Relaxed structures: P63/mmc Ti(10-11) on I4/mcm BaTe2(101)

8 cells of Ti(10-11) on 3 of BaTe2(101), with [1-210] along [10-1]; the film is strained by +2.2% and −2.0% in the plane and +0.0% along its normal. The learned potential PET-MAD placed the film on the substrate, for up to three pairs of terminations. DFT then relaxed up to 6 Å on each side of the interface, with the rest of the substrate held and the rest of the film rigid, and the same atoms of each slab alone.

The interface (Ba24Te48Ti96), relaxed in r2SCAN+rVV10:
168
Lattice="-9.7266 6.1039 0 -0.8824 -12.2078 0 0 0 48" pbc="T T F"
Te -3.507 -6.352 6.875
Te -6.455 -0.248 6.875
Te -9.403 5.856 6.875
Ba -3.322 -10.136 7.604
Ba -6.27 -4.032 7.604
Ba -9.218 2.072 7.604
Te -5.899 -7.662 8.023
Te -8.847 -1.558 8.023
Te -2.068 -1.558 8.023
Te -1.107 -8.9 9.869
Te -4.054 -2.796 9.869
Te -7.003 3.308 9.869
Ba -10.292 -6.286 10.342
Ba -3.513 -6.286 10.342
Ba -6.461 -0.182 10.342
Te -6.916 -5.294 10.985
Te -9.864 0.81 10.985
Te -3.085 0.81 10.985
Te -3.981 -9.098 12.575
Te -6.929 -2.994 12.575
Te -9.877 3.11 12.575
Ba -0.592 -8.136 13.209
Ba -3.54 -2.033 13.209
Ba -6.488 4.071 13.209
Te -9.71 -5.503 13.843
Te -2.931 -5.503 13.843
Te -5.88 0.601 13.843
Te -5.03 -6.516 15.38
Te -7.979 -0.412 15.38
Te -1.2 -0.413 15.38
Ba -7.37 -3.883 16.014
Ba -0.592 -3.883 16.014
Ba -3.54 2.221 16.014
Te -1.033 -9.025 16.648
Te -3.981 -2.921 16.648
Te -6.929 3.183 16.648
Te -7.811 -6.694 18.186
Te -1.033 -6.694 18.186
Te -3.981 -0.59 18.186
Ba -4.422 -5.733 18.82
Ba -7.37 0.371 18.82
Ba -0.592 0.371 18.82
Te -3.814 -9.203 19.454
Te -6.762 -3.099 19.454
Te -9.71 3.005 19.454
Te -8.861 -4.113 20.991
Te -2.082 -4.113 20.991
Te -5.03 1.991 20.991
Ba -1.474 -7.583 21.625
Ba -4.422 -1.479 21.625
Ba -7.37 4.625 21.625
Te -4.863 -6.621 22.259
Te -7.811 -0.517 22.259
Te -1.033 -0.517 22.259
Te -7.818 1.97 23.619
Te -1.898 -10.319 23.715
Te -4.902 -4.279 23.844
Ba -8.337 -3.455 24.334
Ba -4.386 2.579 24.294
Ba -1.49 -3.658 24.444
Te -8.602 -7.177 25.012
Te -0.861 -6.97 25.082
Te -4.175 -0.77 25.129
Ba -7.493 0.207 26.433
Ba -1.047 -0.098 26.517
Ba -5.977 -6.109 26.716
Te -5.998 -2.53 27.831
Te -2.017 -8.939 27.969
Te -9.54 2.733 28.012
Te -5.218 2.67 27.991
Te -3.132 -5.134 28.055
Te -8.817 -4.664 28.064
Ti -4.24 -2.844 29.855
Ti -9.116 0.452 29.942
Ti -1.346 -11.01 29.995
Ti -3.8 -9.53 29.954
Ti -1.639 -4.232 30.03
Ti -9.454 -2.559 29.97
Ti -7.613 2.843 30.047
Ti -2.193 -7.133 30.075
Ti -8.602 -6.5 30.071
Ti -6.911 -1.201 30.074
Ti -6.219 -7.825 30.158
Ti -6.898 -4.112 30.191
Ti -0.461 -1.701 30.261
Ti -2.867 -0.306 30.343
Ti -5.37 1.128 30.321
Ti -4.587 -5.58 30.406
Ti -1.798 -9.235 32.108
Ti -4.232 -7.734 32.114
Ti -9.159 -4.683 32.148
Ti -2.516 -2.494 32.097
Ti -4.987 -0.974 32.092
Ti -7.388 0.65 32.141
Ti -6.676 -6.131 32.211
Ti -9.992 -0.766 32.203
Ti -9.744 2.177 32.176
Ti -2.638 -5.35 32.376
Ti -5.154 -3.772 32.403
Ti -7.636 -2.324 32.413
Ti -1.009 -0.01 32.417
Ti -3.473 1.515 32.379
Ti -5.928 3.047 32.375
Ti -8.275 4.602 32.469
Ti -2.313 -7.426 34.337
Ti -4.743 -5.881 34.329
Ti -3.083 -0.588 34.307
Ti -5.501 0.948 34.319
Ti -7.205 -4.361 34.373
Ti -9.649 -2.826 34.352
Ti -0.655 -2.11 34.356
Ti -7.935 2.477 34.389
Ti -2.442 -10.336 34.673
Ti -4.874 -8.81 34.673
Ti -7.306 -7.284 34.673
Ti -9.737 -5.758 34.673
Ti -0.785 -4.995 34.673
Ti -3.217 -3.469 34.673
Ti -5.649 -1.943 34.673
Ti -8.08 -0.417 34.673
Ti -2.878 -5.624 36.569
Ti -5.31 -4.098 36.569
Ti -7.742 -2.572 36.569
Ti -10.173 -1.046 36.569
Ti -1.221 -0.283 36.569
Ti -3.653 1.243 36.569
Ti -6.085 2.769 36.569
Ti -8.516 4.295 36.569
Ti -2.99 -8.513 36.885
Ti -5.421 -6.987 36.885
Ti -7.853 -5.461 36.885
Ti -10.285 -3.936 36.885
Ti -1.333 -3.172 36.885
Ti -3.764 -1.647 36.885
Ti -6.196 -0.12 36.885
Ti -8.627 1.405 36.885
Ti -2.637 -10.641 38.785
Ti -5.069 -9.115 38.785
Ti -7.5 -7.589 38.785
Ti -9.932 -6.063 38.785
Ti -0.98 -5.3 38.785
Ti -3.412 -3.774 38.785
Ti -5.843 -2.248 38.785
Ti -8.275 -0.722 38.785
Ti -1.079 -8.182 39.154
Ti -3.51 -6.656 39.154
Ti -5.942 -5.13 39.154
Ti -8.374 -3.604 39.154
Ti -1.853 -1.315 39.154
Ti -4.285 0.211 39.154
Ti -6.717 1.737 39.154
Ti -9.148 3.263 39.154
Ti -0.768 -10.364 40.851
Ti -3.2 -8.839 40.851
Ti -5.631 -7.313 40.851
Ti -8.063 -5.787 40.851
Ti -1.543 -3.498 40.851
Ti -3.974 -1.972 40.851
Ti -6.406 -0.446 40.851
Ti -8.838 1.08 40.851
Ti -1.661 -6.407 41.179
Ti -4.093 -4.881 41.179
Ti -6.524 -3.355 41.179
Ti -8.956 -1.829 41.179
Ti -2.436 0.46 41.179
Ti -4.867 1.986 41.179
Ti -7.299 3.512 41.179
Ti -9.731 5.038 41.179

The strained slab of P63/mmc Ti(10-11) alone (Ti96), relaxed in r2SCAN+rVV10:
96
Lattice="-9.7266 6.1039 0 -0.8824 -12.2078 0 0 0 25.6" pbc="T T F"
Ti -1.206 -11.055 7.188
Ti -3.638 -9.529 7.188
Ti -6.07 -8.003 7.188
Ti -8.501 -6.477 7.188
Ti -1.981 -4.188 7.188
Ti -4.412 -2.662 7.188
Ti -6.844 -1.136 7.188
Ti -9.276 0.39 7.188
Ti -2.092 -7.053 7.512
Ti -4.524 -5.527 7.512
Ti -6.956 -4.001 7.512
Ti -9.387 -2.475 7.512
Ti -0.435 -1.712 7.512
Ti -2.867 -0.186 7.512
Ti -5.299 1.34 7.512
Ti -7.73 2.866 7.512
Ti -1.78 -9.264 9.284
Ti -4.212 -7.738 9.284
Ti -6.643 -6.212 9.284
Ti -9.075 -4.686 9.284
Ti -2.555 -2.397 9.284
Ti -4.986 -0.871 9.284
Ti -7.418 0.655 9.284
Ti -9.85 2.181 9.284
Ti -2.682 -5.291 9.595
Ti -5.114 -3.765 9.595
Ti -7.545 -2.239 9.595
Ti -9.977 -0.713 9.595
Ti -1.025 0.05 9.595
Ti -3.457 1.576 9.595
Ti -5.888 3.102 9.595
Ti -8.32 4.628 9.595
Ti -2.306 -7.394 11.53
Ti -4.738 -5.868 11.53
Ti -7.17 -4.342 11.53
Ti -9.601 -2.816 11.53
Ti -0.649 -2.053 11.53
Ti -3.081 -0.527 11.53
Ti -5.512 0.999 11.53
Ti -7.944 2.525 11.53
Ti -2.424 -10.286 11.851
Ti -4.856 -8.76 11.851
Ti -7.287 -7.234 11.851
Ti -9.719 -5.708 11.851
Ti -0.767 -4.945 11.851
Ti -3.199 -3.419 11.851
Ti -5.63 -1.893 11.851
Ti -8.062 -0.367 11.851
Ti -2.86 -5.574 13.746
Ti -5.292 -4.048 13.746
Ti -7.723 -2.522 13.746
Ti -10.155 -0.996 13.746
Ti -1.203 -0.233 13.746
Ti -3.635 1.293 13.746
Ti -6.066 2.819 13.746
Ti -8.498 4.345 13.746
Ti -2.971 -8.463 14.063
Ti -5.403 -6.937 14.063
Ti -7.835 -5.411 14.063
Ti -10.266 -3.885 14.063
Ti -1.314 -3.122 14.063
Ti -3.746 -1.596 14.063
Ti -6.178 -0.07 14.063
Ti -8.609 1.456 14.063
Ti -2.619 -10.591 15.962
Ti -5.051 -9.065 15.962
Ti -7.482 -7.539 15.962
Ti -9.914 -6.013 15.962
Ti -0.962 -5.25 15.962
Ti -3.394 -3.724 15.962
Ti -5.825 -2.198 15.962
Ti -8.257 -0.672 15.962
Ti -1.061 -8.132 16.331
Ti -3.492 -6.606 16.331
Ti -5.924 -5.08 16.331
Ti -8.356 -3.554 16.331
Ti -1.835 -1.265 16.331
Ti -4.267 0.261 16.331
Ti -6.699 1.787 16.331
Ti -9.13 3.313 16.331
Ti -0.75 -10.314 18.029
Ti -3.182 -8.788 18.029
Ti -5.613 -7.262 18.029
Ti -8.045 -5.737 18.029
Ti -1.525 -3.447 18.029
Ti -3.956 -1.921 18.029
Ti -6.388 -0.396 18.029
Ti -8.82 1.13 18.029
Ti -1.643 -6.357 18.357
Ti -4.074 -4.831 18.357
Ti -6.506 -3.305 18.357
Ti -8.938 -1.779 18.357
Ti -2.417 0.51 18.357
Ti -4.849 2.036 18.357
Ti -7.281 3.562 18.357
Ti -9.712 5.088 18.357
